Relaxed structures from a DFT study of a Si vacancy near the interface of HfO2 on Si(001)

They can include metastable forms and reference structures, such as a clean host or a free molecule. Learned potentials proposed many of the starting structures, and made any amorphous part.

A periodic cell (H8Hf78O180Si207), relaxed in HSE06:
473
Lattice="10.8885 10.8885 0 -10.8885 10.8885 0 -0.3885 -0.5417 31.6355" pbc="T T T"
O 1.309 9.339 0.178
O 1.307 20.228 0.19
O 1.163 4.121 0.304
O 1.166 15.014 0.307
Si -3.274 8.382 0.394
Si 7.627 8.391 0.405
Si 0.151 10.479 0.398
Si -5.548 10.703 0.441
Si 5.355 10.716 0.441
Si 0.152 21.372 0.41
Si 2.393 3.069 0.55
Si 2.395 13.959 0.552
Si -0.033 5.181 0.655
Si 2.374 8.216 0.706
Si -5.074 15.86 0.737
Si 5.82 15.855 0.733
Si -0.029 16.071 0.67
Si 2.37 19.104 0.716
Si -3.469 14.068 0.763
Si 7.425 14.066 0.771
Si 1.223 1.31 1.688
Si -1.581 9.481 1.687
Si 9.313 9.485 1.704
Si 1.22 12.196 1.675
Si -1.602 4.032 1.937
Si 3.954 4.103 1.935
Si -4.214 6.792 1.902
Si 6.678 6.796 1.902
Si -6.982 9.499 1.895
Si 3.91 9.505 1.882
Si -4.379 12.219 1.854
Si 6.512 12.224 1.868
Si -1.604 14.914 1.933
Si 3.957 14.992 1.933
Si 1.119 6.741 1.975
Si 1.122 17.627 1.99
Si -2.896 10.862 3.114
Si 7.993 10.865 3.125
Si -0.18 13.482 3.143
Si -0.181 2.601 3.151
Si -5.628 8.116 3.239
Si 5.258 8.122 3.232
Si -0.289 8.151 3.199
Si -8.361 10.9 3.191
Si 2.524 10.902 3.178
Si -0.284 19.036 3.211
Si 2.565 5.438 3.279
Si -2.864 5.47 3.304
Si -5.696 13.542 3.289
Si 5.189 13.548 3.295
Si 2.57 16.32 3.286
Si -2.862 16.355 3.299
Si 1.168 4.012 4.531
Si -4.244 9.509 4.527
Si 1.127 9.521 4.513
Si 6.637 9.51 4.529
Si -1.555 12.186 4.538
Si 9.332 12.19 4.545
Si 1.168 14.889 4.528
Si 1.131 20.404 4.525
Si 3.887 6.805 4.625
Si -7.039 12.202 4.635
Si 3.836 12.206 4.629
Si -4.284 14.946 4.571
Si 6.599 14.951 4.578
Si 3.89 17.686 4.633
Si -1.534 6.808 4.657
Si -1.533 17.685 4.659
Si -0.16 5.397 5.923
Si 5.242 5.409 5.947
Si 2.485 8.168 5.914
Si 7.953 8.157 5.944
Si -5.62 10.837 5.917
Si -0.218 10.843 5.926
Si 5.25 10.843 5.908
Si 10.669 10.841 5.925
Si -2.909 13.568 5.901
Si 7.971 13.572 5.905
Si -0.156 16.268 5.92
Si 2.489 19.046 5.924
Si 2.495 2.692 5.955
Si -2.932 8.167 5.953
Si 2.485 13.573 5.967
Si 5.24 16.295 5.965
Si 1.13 1.324 7.28
Si -1.556 4.052 7.254
Si 3.872 4.053 7.304
Si -4.287 6.793 7.293
Si 1.17 6.775 7.295
Si 6.6 6.784 7.286
Si -7.004 9.492 7.265
Si -1.567 9.503 7.318
Si 3.87 9.502 7.264
Si 9.314 9.492 7.307
Si -4.273 12.212 7.279
Si 1.121 12.206 7.302
Si 6.592 12.214 7.27
Si -1.546 14.924 7.26
Si 3.861 14.934 7.319
Si 1.171 17.639 7.295
Si -0.219 2.696 8.626
Si -2.907 5.423 8.611
Si -5.669 8.132 8.647
Si 5.214 8.135 8.624
Si 2.507 10.847 8.63
Si 7.927 10.847 8.646
Si -8.37 10.853 8.601
Si -5.641 13.568 8.641
Si -2.902 16.299 8.6
Si -0.218 18.987 8.64
Si 2.523 5.422 8.668
Si -0.209 8.124 8.66
Si -2.933 10.861 8.679
Si -0.226 13.573 8.663
Si 5.233 13.56 8.658
Si 2.514 16.294 8.696
Si -9.715 9.473 9.942
Si -1.601 1.347 9.956
Si 1.138 4.048 9.998
Si -4.277 4.082 9.959
Si -6.997 6.774 10.033
Si -1.567 6.754 10.015
Si 3.895 6.787 10.012
Si -4.323 9.493 10.018
Si 1.17 9.483 10.006
Si 6.556 9.475 10.01
Si -7.035 12.205 9.977
Si -1.58 12.231 10.041
Si 3.848 12.188 10.01
Si 1.134 14.914 10.042
Si -4.256 14.957 9.957
Si -1.573 17.624 10.014
Si -0.226 -0.051 11.228
Si -2.923 2.74 11.314
Si 2.499 2.673 11.338
Si 5.286 5.416 11.321
Si 7.895 8.062 11.347
Si -5.625 5.397 11.371
Si -0.199 5.402 11.389
Si -2.979 8.087 11.351
Si 2.524 8.123 11.38
Si -8.373 8.15 11.356
Si 5.18 10.82 11.386
Si -5.705 10.86 11.37
Si -0.183 10.861 11.357
Si 2.501 13.539 11.395
Si -2.94 13.629 11.375
Si -0.222 16.277 11.412
Si 9.306 9.473 12.546
Si 1.066 1.299 12.626
Si 3.903 4.07 12.621
Si -1.591 9.478 12.611
Si 6.538 12.304 12.597
Si -1.581 4.058 12.748
Si 1.212 6.728 12.74
Si -4.398 12.321 12.667
Si 3.899 14.906 12.702
Si 1.201 17.643 12.705
Si -4.309 6.743 12.793
Si 6.584 6.705 12.805
Si 3.85 9.438 12.811
Si -7.058 9.507 12.768
Si 1.16 12.182 12.803
Si -1.584 14.935 12.818
Si -2.968 10.929 13.829
Si 7.939 10.911 13.767
Si -0.25 19.018 13.922
Si -0.233 8.11 13.955
Si -0.171 2.694 14.057
Si 2.636 5.342 14.092
Si -5.714 8.11 14.13
Si -8.5 10.898 14.054
Si 5.234 13.572 14.107
Si -5.733 13.678 14.118
Si 2.611 16.288 14.07
Si -2.933 5.37 14.172
Si 5.172 8.012 14.177
Si 2.505 10.813 14.206
Si -0.163 13.596 14.168
Si -2.968 16.234 14.245
Si 6.631 9.577 15.113
Si -1.679 1.317 15.228
Si -4.299 9.629 15.193
Si -1.666 12.176 15.304
Si -7.482 12.619 15.326
Si 1.509 3.72 15.392
Si -1.401 6.676 15.394
Si 1.1 9.341 15.445
Si -9.812 9.421 15.36
Si -1.462 17.651 15.395
Si 3.936 12.18 15.536
Si 1.278 14.976 15.496
Si -4.329 4.023 15.566
Si -6.996 6.716 15.597
Si 3.929 6.58 15.705
Si -4.396 14.897 15.675
Si -2.784 8.316 16.418
Si 8.093 8.375 16.399
Si 10.311 10.618 16.494
Si 0.435 5.612 16.635
Si 1.969 7.481 16.623
Si -0.574 10.556 16.563
O -6.794 11.768 16.592
Si 1.965 18.525 16.603
Si 5.539 10.876 16.722
Si 7.666 13.18 16.721
Si 0.319 16.767 16.683
Si -3.231 13.165 16.762
Si -5.404 10.908 16.864
Si 2.893 13.848 16.86
Si 5.115 16.091 17.081
O -1.732 9.457 17.197
O 9.158 9.527 17.164
O -3.908 7.612 17.309
O 6.974 7.736 17.333
O -4.265 11.989 17.336
O 6.639 11.991 17.276
Si 5.093 5.072 17.364
O 4.01 14.902 17.533
H -2.512 2.825 17.909
H -2.528 13.726 17.942
O -0.26 0.431 17.957
O -5.803 9.839 18.039
O 4.998 9.925 17.954
O -0.31 11.276 18.024
H 2.179 18.966 18
O -0.008 5.289 18.148
H 2.082 7.858 18.052
O -6.753 14.877 18.107
O 2.339 13.191 18.246
O -0.006 16.324 18.2
O -5.197 5.76 18.512
O 5.893 5.823 18.605
Hf -4.905 7.982 19.007
Hf 6.017 7.994 19.068
Hf 9.223 10.228 19.248
Hf -1.679 10.234 19.322
O -3.177 8.967 19.397
O 7.766 8.979 19.421
Hf 1.012 12.276 19.445
Hf 0.897 1.345 19.506
O -9.163 10.33 19.522
O 1.701 10.297 19.523
O -6.96 7.943 19.603
O 3.947 7.911 19.565
O -0.35 2.844 19.674
Hf 3.705 10.011 19.693
Hf -7.146 10.07 19.731
O -2.308 6.143 19.816
O -0.281 13.732 19.776
Hf -0.774 4.866 19.927
O -2.795 11.808 19.907
O 8.12 11.779 19.906
O -6.519 12.043 19.856
O 4.354 11.966 19.947
O -2.218 17.086 19.897
O 5.989 13.92 20.044
Hf -0.709 15.76 19.961
Hf -6.846 14.229 20.09
O -4.814 13.951 20.153
Hf 3.959 14.07 20.22
O -0.772 8.756 20.309
O -0.719 19.714 20.274
O 2.554 4.712 20.491
Hf -4.049 4.966 20.457
O 2.507 15.46 20.491
Hf -3.969 15.906 20.513
O 5.524 9.746 20.609
O -2.365 3.797 20.672
O -4.363 7.126 20.736
O -5.381 9.821 20.695
O -2.311 14.701 20.675
O -0.329 0.439 20.773
O 2.157 2.182 20.781
O 6.597 7.177 20.814
O -0.381 11.272 20.773
Hf 6.255 11.783 20.785
Hf -4.626 11.914 20.786
O 4.887 5.121 21.072
Hf 3.359 6.652 21.129
O 2.111 12.873 21.051
O 4.834 15.97 21.07
Hf -2.501 7.857 21.169
Hf 3.387 17.542 21.155
Hf -2.419 18.775 21.211
Hf -1.696 2.045 21.387
Hf -1.627 12.919 21.384
O 0.356 5.277 21.503
Hf -9.997 9.566 21.492
Hf 0.876 9.592 21.47
O 1.538 7.659 21.566
O 2.963 10.081 21.616
O -7.947 10.19 21.639
O 0.386 16.189 21.555
O 1.555 18.559 21.595
O -3.166 9.852 21.873
O 7.654 9.899 21.898
Hf 1.73 3.86 22.224
O 7.313 12.844 22.194
O -3.497 12.851 22.231
O -6.86 13.834 22.249
O 4.056 13.793 22.245
O -6.448 7.736 22.338
O 4.449 7.7 22.338
Hf 1.703 14.712 22.292
O -1.725 6.368 22.405
O -0.179 2.818 22.487
O -3.968 4.945 22.505
O -1.726 17.235 22.456
O 5.262 11.362 22.643
O -0.176 13.728 22.564
O -3.95 15.821 22.552
O -5.584 11.445 22.665
Hf 3.213 11.754 22.738
Hf 5.745 9.103 22.753
Hf -5.123 9.151 22.757
Hf -7.594 11.811 22.767
O -0.722 19.606 22.787
O 3.067 5.481 22.932
O -0.638 8.75 22.868
O 3.068 16.361 22.943
Hf 0.187 6.773 22.981
Hf 0.181 17.652 23.023
Hf -5.861 15.43 23.223
Hf 5.033 15.439 23.236
O -3.444 7.964 23.25
O 7.472 7.986 23.291
O -9.859 10.59 23.307
O 1.123 10.673 23.252
O -1.597 11.661 23.417
O 9.243 11.684 23.377
O 2.026 2.253 23.569
Hf -2.209 9.768 23.716
Hf 8.641 9.777 23.73
O 2.08 13.161 23.682
O 0.896 5.063 24.037
Hf -3.019 6.022 24.019
Hf 0.222 1.494 24.057
Hf -4.055 12.4 24.131
Hf 0.255 12.388 24.1
Hf 6.787 12.391 24.109
O 0.901 15.947 24.081
Hf -3.022 16.906 24.056
O 1.662 7.746 24.34
O -4.15 10.374 24.383
O 6.715 10.375 24.426
O -4.945 14.124 24.436
O 5.967 14.142 24.429
O 1.648 18.641 24.351
O -5.122 6.011 24.517
O 5.766 6 24.54
O 3.34 10.637 24.489
O -7.549 10.694 24.487
O -0.927 6.662 24.829
O -5.874 8.625 24.764
O 5.023 8.602 24.766
Hf 2.641 6.018 24.943
O -0.917 17.552 24.864
Hf 2.644 16.915 24.965
O 3.675 4.26 25.074
O 3.693 15.169 25.094
O -2.31 4.426 25.217
Hf -9.217 9.611 25.261
Hf 1.694 9.591 25.261
O -2.302 15.316 25.257
O 0.286 2.877 25.507
O -5.69 12.211 25.648
O 5.158 12.222 25.607
O 0.29 13.764 25.561
O -2.004 9.619 25.714
O 8.892 9.624 25.712
Hf -0.335 4.818 25.754
O -3.196 7.051 25.845
O -10.123 11.332 25.781
O 0.776 11.306 25.796
O -2.856 12.413 25.799
O 8.014 12.415 25.764
Hf -0.329 15.707 25.796
Hf -6.09 10.28 25.922
Hf 4.813 10.275 25.902
O -3.198 17.938 25.878
Hf -5.167 7.275 26.098
Hf 5.713 7.263 26.114
Hf -6.441 13.914 26.371
Hf 4.431 13.908 26.384
O 1.443 5.676 26.542
O 3.69 6.847 26.486
O -7.187 6.868 26.491
Hf -1.435 7.781 26.569
O 1.459 16.584 26.571
Hf -1.438 18.673 26.587
O 0.383 8.728 26.724
O 0.37 19.648 26.72
O -7.819 9.53 26.783
O 3.086 9.504 26.785
Hf -3.038 3.294 26.862
O -4.9 4.181 26.915
Hf -3.029 14.182 26.908
O -4.895 15.07 26.922
O -4.635 9.2 27.059
O 6.261 9.202 27.063
Hf 0.53 1.847 27.339
O 2.568 2.702 27.328
O -1.054 3.401 27.344
Hf -2.826 10.75 27.336
Hf 8.051 10.761 27.323
O 2.57 13.593 27.344
Hf 0.538 12.725 27.373
O -1.05 14.297 27.388
O -0.95 6.001 27.507
O -0.94 16.9 27.536
O -1.025 0.517 27.855
O -1.015 11.396 27.869
O -6.347 11.19 27.97
O 4.542 11.202 27.953
O 7.147 12.588 28.031
O -4.731 6.732 28.114
Hf 2.379 6.668 28.117
O 6.145 6.733 28.133
O -3.728 12.58 28.065
Hf 2.415 17.582 28.143
O -1.931 8.913 28.213
O 8.943 8.921 28.222
O -9.42 11.128 28.551
O 1.479 11.117 28.56
O -3.011 4.321 28.742
O 3.722 5.279 28.661
Hf -0.025 9.729 28.693
O 3.743 16.176 28.669
Hf -0.039 20.638 28.698
Hf 3.161 9.937 28.808
Hf -7.748 9.952 28.819
O -6.108 13.828 28.793
O 4.782 13.837 28.787
O -3.025 15.216 28.767
Hf -4.982 4.885 28.896
Hf -4.996 15.774 28.906
Hf -0.738 4.634 29.017
O -9.231 8.483 28.995
O 1.68 8.466 28.99
Hf -0.711 15.538 29.044
O 0.586 2.988 29.073
Hf 2.562 3.614 29.15
O 0.603 13.884 29.093
O 1.257 5.367 29.185
O -6.536 8.401 29.207
O 4.403 8.443 29.249
Hf -4.547 8.474 29.186
Hf 6.38 8.484 29.188
O -3.925 10.421 29.204
O 6.975 10.443 29.199
Hf 2.577 14.515 29.162
O 1.279 16.27 29.203
Hf -5.205 12.045 29.295
Hf 5.682 12.049 29.284
O -3.428 7.362 30.504
O 7.487 7.373 30.517
O -0.654 10.249 30.514
O 10.237 10.261 30.526
O -6.459 10.833 30.646
O 4.454 10.864 30.654
O -5.501 4.848 30.809
O -8.111 13.332 30.762
O 2.789 13.343 30.768
O -5.522 15.747 30.816
O -1.091 5.113 30.907
H -3.644 13.191 30.918
H 7.258 13.186 30.929
O -1.086 16.018 30.925
H 2.639 6.997 31.189
H 2.635 17.889 31.197
O -4.83 9.007 31.598
O 6.085 9.028 31.61

A periodic cell (H8Hf78O180Si207, charge -1, net moment 1 μB), relaxed in HSE06:
473
Lattice="10.8885 10.8885 0 -10.8885 10.8885 0 -0.3885 -0.5417 31.6355" pbc="T T T"
O 6.489 9.597 0.016
O 1.302 9.338 0.176
O 1.298 20.233 0.189
O 1.145 4.119 0.306
O 1.151 15.019 0.33
Si -3.285 8.39 0.402
Si 7.624 8.407 0.421
Si 0.147 10.482 0.389
Si -5.56 10.709 0.44
Si 0.143 21.378 0.402
Si 5.366 10.741 0.452
Si 2.381 3.075 0.55
Si -0.046 5.188 0.642
Si 2.383 13.968 0.575
Si 2.372 8.224 0.714
Si -5.084 15.874 0.729
Si 5.814 15.86 0.732
Si -0.046 16.08 0.672
Si 2.357 19.11 0.725
Si -3.484 14.078 0.767
Si 7.414 14.07 0.791
Si 1.207 1.319 1.689
Si -1.591 9.493 1.689
Si 9.309 9.499 1.716
Si 1.204 12.201 1.688
Si -1.614 4.049 1.942
Si 3.94 4.117 1.93
Si -4.231 6.801 1.908
Si 6.662 6.808 1.906
Si -6.999 9.512 1.9
Si 3.902 9.525 1.884
Si -4.399 12.231 1.857
Si 6.501 12.238 1.901
Si -1.625 14.929 1.939
Si 3.947 15.005 1.949
Si 1.103 6.748 1.973
Si 1.102 17.638 1.997
Si -2.916 10.873 3.116
Si 7.984 10.874 3.145
Si -0.197 2.611 3.156
Si -5.649 8.127 3.244
Si 5.241 8.133 3.238
Si -0.304 8.158 3.204
Si -8.382 10.91 3.197
Si 2.511 10.909 3.193
Si -0.204 13.494 3.151
Si -0.3 19.049 3.225
Si 2.546 5.445 3.281
Si -2.882 5.48 3.315
Si -5.718 13.555 3.291
Si 5.172 13.562 3.323
Si 2.55 16.334 3.296
Si -2.885 16.366 3.309
Si 1.15 4.022 4.54
Si -4.268 9.525 4.533
Si 1.107 9.527 4.527
Si 6.62 9.518 4.544
Si -1.584 12.2 4.546
Si 1.139 14.908 4.538
Si 1.112 20.419 4.539
Si 3.865 6.814 4.631
Si -7.063 12.218 4.64
Si 9.318 12.205 4.561
Si -4.31 14.957 4.581
Si 6.583 14.967 4.601
Si 3.865 17.705 4.645
Si -1.555 6.82 4.669
Si 3.815 12.215 4.656
Si -1.559 17.701 4.67
Si -0.18 5.404 5.935
Si 2.463 8.171 5.929
Si 5.237 10.845 5.934
Si -5.649 10.853 5.926
Si -0.249 10.854 5.931
Si 10.652 10.856 5.944
Si -2.942 13.579 5.915
Si 7.956 13.583 5.925
Si -0.188 16.287 5.939
Si 2.465 19.064 5.941
Si 2.472 2.702 5.969
Si 5.214 5.416 5.961
Si -2.959 8.183 5.96
Si 7.928 8.167 5.966
Si 2.45 13.591 5.978
Si 5.215 16.316 5.978
Si 1.11 1.338 7.304
Si -1.572 4.061 7.278
Si 3.844 4.061 7.325
Si -4.317 6.819 7.308
Si 1.148 6.777 7.315
Si 6.57 6.79 7.304
Si -7.034 9.515 7.285
Si -1.603 9.521 7.329
Si 3.848 9.499 7.286
Si 9.293 9.507 7.325
Si -4.311 12.228 7.298
Si 1.077 12.226 7.309
Si 6.583 12.222 7.296
Si -1.587 14.943 7.276
Si 3.828 14.955 7.325
Si 1.14 17.665 7.314
Si -2.933 5.444 8.614
Si -8.396 10.872 8.637
Si 2.478 10.871 8.618
Si -2.948 16.304 8.631
Si -0.235 2.705 8.66
Si 2.496 5.42 8.7
Si -0.241 8.14 8.661
Si 5.183 8.121 8.659
Si -5.701 8.157 8.669
Si -2.975 10.875 8.696
Si 7.925 10.859 8.685
Si -5.68 13.576 8.676
Si -0.279 13.586 8.678
Si 5.2 13.575 8.654
Si 2.482 16.318 8.707
Si -0.246 19.013 8.673
Si -4.316 4.101 9.945
Si -1.591 1.352 10.014
Si 1.119 4.046 10.047
Si -1.598 6.776 10.021
Si -9.745 9.502 9.988
Si 1.136 9.518 9.985
Si 6.528 9.483 10.02
Si -7.071 12.219 10.031
Si 3.814 12.206 10.006
Si 1.095 14.929 10.036
Si -4.311 14.968 10.003
Si -1.61 17.637 10.027
Si -7.035 6.803 10.053
Si 3.866 6.763 10.065
Si -4.37 9.524 10.051
Si -1.653 12.261 10.068
Si -0.201 -0.019 11.341
Si -2.967 2.763 11.298
Si -0.217 10.897 11.334
Si 2.47 2.675 11.422
Si -5.656 5.414 11.365
Si -0.228 5.429 11.398
Si 5.22 5.366 11.425
Si -3.012 8.11 11.357
Si 7.854 8.067 11.362
Si -8.411 8.172 11.395
Si 2.489 8.168 11.356
Si 5.147 10.838 11.378
Si -5.748 10.88 11.438
Si -3.037 13.628 11.442
Si 2.469 13.565 11.386
Si -0.264 16.275 11.412
Si -1.626 9.529 12.586
Si 9.273 9.471 12.563
Si 6.505 12.323 12.582
Si -1.636 4.083 12.725
Si 1.179 6.795 12.716
Si 3.87 14.926 12.697
Si 1.158 17.632 12.707
Si 1.122 1.305 12.802
Si 3.854 3.999 12.793
Si 6.538 6.715 12.831
Si -4.342 6.754 12.788
Si -7.101 9.521 12.835
Si 3.814 9.465 12.801
Si 1.118 12.218 12.783
Si -4.528 12.364 12.8
Si -1.635 14.944 12.824
Si 7.898 10.925 13.753
Si -3.002 10.967 13.82
Si -0.261 8.187 13.927
Si -0.318 18.968 13.924
Si -0.266 2.727 14.068
Si 2.583 5.439 14.098
Si -5.742 8.103 14.14
Si 5.215 13.596 14.092
Si 2.582 16.296 14.076
Si -2.961 5.399 14.168
Si 5.12 8.039 14.184
Si 2.478 10.867 14.173
Si -0.204 13.612 14.166
Si -8.454 10.865 14.286
Si -3.028 16.22 14.255
Si -5.956 13.55 14.437
Si 6.595 9.596 15.101
Si -1.733 1.316 15.23
Si -4.33 9.651 15.156
Si 1.093 4.161 15.328
Si -1.717 12.215 15.312
Si -1.503 6.821 15.351
Si 1.068 9.428 15.41
Si -1.522 17.616 15.414
Si 1.01 20.233 15.353
Si 3.913 12.207 15.512
Si 1.252 14.973 15.493
Si -4.347 4.04 15.554
Si -7.029 6.718 15.615
Si 3.881 6.633 15.736
Si -4.448 14.899 15.696
Si -7.413 12.083 16.101
Si -2.846 8.398 16.405
Si 8.043 8.369 16.38
Si 10.263 10.577 16.443
Si 0.265 5.909 16.63
Si 1.935 7.619 16.626
Si -0.606 10.609 16.553
Si 1.916 18.493 16.629
Si 5.502 10.9 16.704
Si 7.631 13.194 16.722
Si 0.278 16.74 16.691
Si -5.452 10.898 16.805
Si -3.285 13.179 16.79
Si 2.879 13.856 16.855
O 9.113 9.5 17.127
Si 5.106 16.095 17.077
O -1.763 9.509 17.183
O -3.92 7.629 17.305
O 6.898 7.766 17.305
O -4.323 11.993 17.329
O 6.574 12.034 17.267
Si 5.113 5.114 17.373
O -8.451 12.398 17.367
O 4.001 14.905 17.531
O -0.302 0.376 17.898
H -2.544 2.847 17.901
O 4.955 9.96 17.933
H 2.06 8.033 18.044
O -5.817 9.817 18.002
O -0.302 11.288 18.023
H -2.566 13.702 17.977
H 2.124 18.937 18.026
O -0.054 5.466 18.14
O -6.709 14.896 18.096
O 2.339 13.186 18.238
O -0.025 16.276 18.203
O -5.176 5.747 18.499
O 5.915 5.843 18.624
Hf -4.892 7.984 19.017
Hf 1.16 1.377 19.09
Hf 6.045 7.999 19.095
Hf 9.301 10.205 19.23
Hf -1.658 10.225 19.321
O -3.143 8.95 19.39
O 7.819 8.93 19.417
Hf 1.024 12.27 19.449
O -0.211 2.811 19.541
O -9.127 10.316 19.453
O 1.713 10.294 19.525
O -6.947 7.922 19.589
O 3.963 7.909 19.558
Hf 3.718 10.008 19.682
Hf -7.123 10.058 19.691
O -2.265 6.115 19.842
O 8.126 11.728 19.803
O -6.459 12.012 19.829
O -0.271 13.72 19.79
Hf -0.714 4.814 19.867
O -2.767 11.8 19.903
O -2.223 17.054 19.883
O 4.358 11.963 19.955
O 6.01 13.897 20.019
Hf -6.828 14.196 20.042
Hf -0.707 15.744 19.981
O -4.789 13.931 20.143
Hf 3.981 14.069 20.202
O -0.675 19.64 20.25
O -0.739 8.745 20.293
O 2.585 4.707 20.441
Hf -4.004 4.946 20.42
O -2.319 3.726 20.514
O 2.533 15.459 20.483
Hf -3.957 15.888 20.513
O -0.28 0.402 20.61
O 5.556 9.738 20.576
O 2.192 2.169 20.658
O -4.329 7.108 20.723
O -5.348 9.782 20.66
Hf 6.3 11.794 20.73
O -2.296 14.684 20.703
O 6.616 7.17 20.841
O -0.358 11.259 20.781
Hf -4.601 11.89 20.775
O 2.13 12.874 21.046
O 4.869 15.953 21.048
O 4.906 5.1 21.068
Hf 3.378 6.63 21.105
Hf -2.458 7.821 21.147
Hf 3.392 17.536 21.145
Hf -1.574 1.988 21.209
Hf -2.386 18.761 21.193
Hf -9.988 9.615 21.411
Hf -1.607 12.9 21.398
O 0.379 5.242 21.469
O 1.56 7.64 21.546
Hf 0.898 9.574 21.466
O 2.987 10.081 21.616
O -7.928 10.179 21.59
O 0.422 16.184 21.552
O 1.582 18.572 21.582
O -3.142 9.844 21.862
O 7.691 9.858 21.885
Hf 1.751 3.799 22.134
O 7.433 12.8 22.1
O -3.484 12.828 22.235
O -6.854 13.804 22.211
O 4.081 13.789 22.229
O -6.42 7.717 22.321
O 4.46 7.69 22.321
Hf 1.731 14.702 22.285
O -0.149 2.771 22.413
O -1.686 6.344 22.403
O -1.697 17.214 22.447
O -3.909 4.941 22.451
O -5.571 11.407 22.646
O 5.325 11.381 22.607
O -0.149 13.715 22.568
O -3.938 15.792 22.555
Hf -5.091 9.125 22.728
Hf 5.778 9.076 22.717
Hf -7.586 11.776 22.74
Hf 3.273 11.762 22.708
O -0.622 8.72 22.844
O -0.697 19.599 22.777
O 3.075 5.453 22.901
O 3.101 16.337 22.936
Hf 0.22 6.738 22.954
Hf 0.217 17.662 23.003
O -3.411 7.944 23.232
Hf -5.86 15.402 23.198
Hf 5.091 15.42 23.197
O 7.488 7.96 23.299
O -9.823 10.592 23.256
O 1.132 10.628 23.27
O -1.566 11.644 23.411
O 9.262 11.643 23.39
O 2.043 2.234 23.525
Hf -2.181 9.748 23.694
Hf 8.667 9.742 23.72
O 2.112 13.138 23.669
Hf 0.234 1.475 24.014
O 0.908 5.04 24.018
Hf -2.983 6.003 23.997
Hf 6.884 12.381 24.017
Hf -3.007 16.887 24.039
Hf -4.048 12.37 24.125
Hf 0.291 12.366 24.092
O 0.926 15.932 24.072
O 1.689 7.727 24.319
O 6.107 14.135 24.312
O -4.128 10.348 24.368
O 6.725 10.371 24.412
O -4.962 14.088 24.432
O 1.681 18.607 24.353
O -5.087 5.986 24.489
O 5.767 5.975 24.527
O 3.381 10.636 24.454
O -7.533 10.659 24.468
O -5.846 8.592 24.749
O 5.046 8.59 24.736
O -0.898 6.646 24.816
Hf 2.653 5.99 24.909
O -0.898 17.538 24.854
O 3.678 4.232 25.046
Hf 2.674 16.867 24.951
O 3.749 15.122 25.089
O -2.284 4.411 25.196
Hf -9.202 9.586 25.236
Hf 1.731 9.581 25.224
O -2.289 15.294 25.249
O 0.3 2.851 25.476
O -5.674 12.17 25.64
O 5.186 12.258 25.556
O 0.309 13.745 25.554
Hf -0.316 4.793 25.728
O -1.984 9.6 25.7
O 8.899 9.594 25.706
O -10.111 11.307 25.744
O 8.04 12.389 25.749
O -3.169 7.028 25.833
Hf 4.876 10.293 25.84
O 0.821 11.296 25.797
O -2.846 12.393 25.791
Hf -0.313 15.69 25.779
Hf -6.075 10.241 25.903
O -3.19 17.904 25.876
Hf -5.141 7.241 26.077
Hf 5.716 7.253 26.087
Hf -6.426 13.888 26.33
Hf 4.413 13.862 26.422
O 1.459 5.64 26.516
O -7.162 6.833 26.479
O 3.697 6.824 26.465
Hf -1.403 7.763 26.546
O 1.483 16.545 26.562
Hf -1.43 18.651 26.572
O 0.415 8.715 26.701
O 3.14 9.494 26.74
O 0.379 19.63 26.708
Hf -3.034 3.269 26.821
O -7.809 9.499 26.764
O -4.9 4.144 26.896
Hf -3.016 14.161 26.897
O -4.889 15.036 26.915
O -4.618 9.168 27.048
O 6.285 9.199 27.038
Hf 0.541 1.821 27.305
O 2.588 2.67 27.305
O -1.046 3.374 27.318
Hf -2.807 10.722 27.325
Hf 8.065 10.753 27.296
Hf 0.547 12.708 27.367
O 2.563 13.574 27.363
O -1.039 14.276 27.38
O -0.925 5.981 27.494
O -0.921 16.878 27.523
O -1.006 0.489 27.834
O 4.566 11.221 27.913
O -0.995 11.37 27.857
O -6.331 11.158 27.956
O 7.167 12.579 28.016
Hf 2.372 6.628 28.082
O -4.718 6.703 28.102
O 6.144 6.718 28.118
O -3.706 12.556 28.061
Hf 2.426 17.558 28.124
O -1.898 8.892 28.198
O 8.949 8.892 28.217
O -9.409 11.103 28.531
O 3.727 5.254 28.639
O 1.502 11.097 28.553
O -3 4.303 28.716
Hf 0.001 9.707 28.68
Hf 3.191 9.918 28.734
O 3.747 16.157 28.669
Hf -0.033 20.614 28.685
Hf -7.741 9.929 28.798
O -6.097 13.802 28.807
O 4.786 13.823 28.791
O -3.018 15.205 28.755
Hf -4.969 4.855 28.881
Hf -4.996 15.758 28.891
O 0.596 2.958 29.044
Hf -0.736 4.604 28.991
O 1.717 8.439 28.956
O -9.222 8.459 28.983
Hf -0.71 15.522 29.035
Hf 2.571 3.583 29.128
O 0.6 13.868 29.099
O 1.265 5.333 29.169
O -6.527 8.381 29.201
Hf -4.544 8.448 29.166
Hf 6.428 8.474 29.158
O -3.91 10.39 29.191
O 6.999 10.435 29.182
Hf 2.569 14.508 29.177
O 1.284 16.256 29.201
O 4.462 8.487 29.268
Hf -5.193 12.02 29.277
Hf 5.703 12.033 29.27
O -3.434 7.366 30.514
O 7.493 7.388 30.535
O -0.642 10.243 30.499
O 10.237 10.256 30.514
O -6.457 10.827 30.637
O 4.501 10.908 30.668
O -5.483 4.837 30.802
O -8.123 13.33 30.764
O 2.779 13.356 30.793
O -5.517 15.755 30.806
O -1.093 5.099 30.883
H -3.648 13.194 30.927
O -1.087 16.013 30.916
H 7.243 13.177 30.951
H 2.639 7 31.202
H 2.627 17.887 31.213
O -4.84 9.013 31.618
